Relaxed structures: P4/mmm SrNb4O6(001) on Pm-3m NbO(100)

1 cell of SrNb4O6(001) on 1 of NbO(100), with [010] along [010]; the film is strained by +1.1% and +1.1% in the plane and −0.4% along its normal. The learned potential PET-MAD placed the film on the substrate, for up to three pairs of terminations. DFT then relaxed up to 6 Å on each side of the interface, with the rest of the substrate held and the rest of the film rigid, and the same atoms of each slab alone.

The interface (17 Nb, 21 O and 2 Sr atoms), relaxed in r2SCAN+rVV10:
40
Lattice="4.2084 0 0 0 4.2084 0 0 0 40.32" pbc="T T F"
O 2.096 0.006 6.71
O 4.202 2.11 6.711
Nb 2.103 2.116 6.84
Nb 4.204 2.11 8.732
Nb 2.101 4.202 8.733
O 4.204 0.006 8.902
O 2.093 0.007 10.926
O 4.203 2.107 10.927
Nb 2.101 2.11 10.998
Nb 2.1 0.007 13.022
Nb 4.202 2.107 13.022
O 4.204 0.004 13.06
O 2.098 0.004 15.135
Nb 2.101 2.108 15.144
O 4.204 2.11 15.135
Nb 2.101 0.009 17.245
O 4.205 0.003 17.245
Nb 4.202 2.106 17.245
O 2.099 0.004 19.355
Nb 2.101 2.108 19.356
O 4.205 2.11 19.355
Nb 2.102 0.006 21.46
O 4.205 0.004 21.457
Nb 4.202 2.108 21.46
Nb 2.1 2.108 23.523
O 2.1 0.004 23.569
O 4.204 2.109 23.57
O 4.205 0.005 25.608
Nb 2.101 0.003 25.693
Nb 4.204 2.11 25.694
Nb 2.101 2.108 27.629
O 2.097 0.004 27.811
O 4.206 2.108 27.811
Sr 0.032 4.206 29.497
O 2.07 2.113 29.737
O 2.237 0.013 31.679
O 0.039 2.126 31.656
Nb 2.212 2.122 31.671
Sr 0.253 0.026 33.239
O 1.917 2.103 33.588

The strained slab of P4/mmm SrNb4O6(001) alone (8 Nb, 12 O and 2 Sr atoms), relaxed in r2SCAN+rVV10:
22
Lattice="4.2084 0 0 0 4.2084 0 0 0 28" pbc="T T F"
O 0.009 2.103 6.934
O 2.114 4.207 6.935
Nb 2.114 2.103 7.042
Nb 0.009 2.103 8.956
Nb 2.114 4.207 8.957
O 0.01 4.207 9.078
O 0.009 2.102 11.118
Nb 2.114 2.103 11.11
O 2.114 4.207 11.118
O 0.012 4.207 13.137
Nb 0.011 2.104 13.223
Nb 2.116 4.206 13.222
Nb 2.116 2.102 15.158
O 0.012 2.102 15.34
O 2.112 4.206 15.34
Sr 0.047 4.2 17.026
O 2.085 2.107 17.266
O 2.252 0.007 19.208
O 0.053 2.119 19.185
Nb 2.226 2.116 19.199
Sr 0.268 0.02 20.768
O 1.931 2.096 21.117

The interface (17 Nb, 21 O and 2 Sr atoms), relaxed in r2SCAN+rVV10:
40
Lattice="4.2084 0 0 0 4.2084 0 0 0 40.32" pbc="T T F"
O 4.2 0.013 6.571
Nb 4.202 2.119 7.131
Nb 2.091 4.194 7.132
Nb 2.103 2.11 9.021
O 2.093 0.004 9.184
O 4.205 2.092 9.184
O 4.205 0.001 11.282
Nb 0 2.104 11.31
Nb 2.103 4.193 11.31
Nb 2.104 2.103 13.333
O 0 2.093 13.411
O 2.106 4.207 13.411
O 0 4.204 15.411
Nb 4.203 2.099 15.543
Nb 2.103 4.203 15.542
Nb 2.103 2.101 17.457
O 4.207 2.099 17.645
O 2.102 4.204 17.645
Sr 4.206 0.005 19.496
O 2.105 2.098 19.536
Nb 2.102 2.101 21.463
O 4.207 2.1 21.46
O 2.101 4.206 21.46
O 2.1 2.107 23.385
Sr 0.003 4.204 23.441
O 2.104 0.002 25.283
O 4.205 2.108 25.283
Nb 2.102 2.107 25.465
Nb 2.102 0.002 27.402
Nb 4.206 2.107 27.4
O 4.206 0.003 27.487
O 2.099 0.003 29.522
Nb 2.103 2.107 29.522
O 4.207 2.104 29.522
O 4.207 0.003 31.551
Nb 4.2 2.107 31.713
Nb 2.104 4.199 31.713
Nb 2.106 2.114 33.614
O 2.1 0.003 33.741
O 4.202 2.107 33.739

The strained slab of P4/mmm SrNb4O6(001) alone (8 Nb, 12 O and 2 Sr atoms), relaxed in r2SCAN+rVV10:
22
Lattice="4.2084 0 0 0 4.2084 0 0 0 28" pbc="T T F"
O 2.095 2.297 6.893
Sr 0.004 3.956 7.233
Nb 2.105 1.978 8.8
O 4.205 1.963 8.781
O 2.105 4.181 8.813
O 2.098 2.151 10.721
Sr 4.204 4.184 11
O 2.101 0.016 12.659
O 4.202 2.122 12.659
Nb 2.099 2.12 12.84
Nb 2.099 0.016 14.777
Nb 4.203 2.121 14.776
O 4.203 0.017 14.862
O 2.096 0.017 16.898
Nb 2.1 2.121 16.898
O 4.205 2.118 16.897
O 4.204 0.016 18.926
Nb 2.101 0.004 19.088
Nb 4.197 2.121 19.089
Nb 2.103 2.128 20.989
O 2.097 0.017 21.117
O 4.199 2.121 21.114
